Relaxed surfaces of Ca4TeSe3 (R3m)

Miller indices refer to the conventional cell with roughly a = 4.7 Å, c = 46.6 Å. A slab's termination, or an adsorbate's site, needn't be the most stable one. Unless it was free, the lattice is the bulk crystal's, which may come from another functional.

A (1 0 -1 10) slab (16 Ca, 12 Se and 4 Te atoms), relaxed in r2SCAN with the first 14 atoms held:
32
Lattice="4.7134 0 0 0 20.6365 0 0 0 26.3008" pbc="T T F"
Se 0 14.915 10.784
Ca 0 6.397 11.015
Ca 2.357 16.484 11.217
Se 2.357 11.219 12.215
Te 0 0.839 12.269
Ca 2.357 2.689 12.457
Ca 0 12.783 12.653
Se 0 7.521 13.648
Se 2.357 17.606 13.853
Ca 2.357 9.088 14.084
Ca 0 19.176 14.286
Te 2.357 3.531 15.338
Se 0 13.911 15.284
Ca 0 5.38 15.526
Se 2.357 12.423 7.829
Se 0 2.187 7.927
Ca 0 13.739 8.214
Ca 2.357 3.504 8.264
Te 2.357 18.479 9.03
Ca 0 20.304 9.2
Se 0 8.558 9.377
Ca 2.357 10.072 9.386
Se 2.357 4.851 10.761
Ca 2.357 15.417 15.598
Ca 2.357 0.875 16.505
Ca 0 11.641 16.757
Se 2.357 10.17 16.906
Se 0 20.099 17.054
Se 2.357 16.172 18.34
Ca 0 17.554 18.291
Ca 2.357 7.761 18.364
Te 0 6.066 18.548
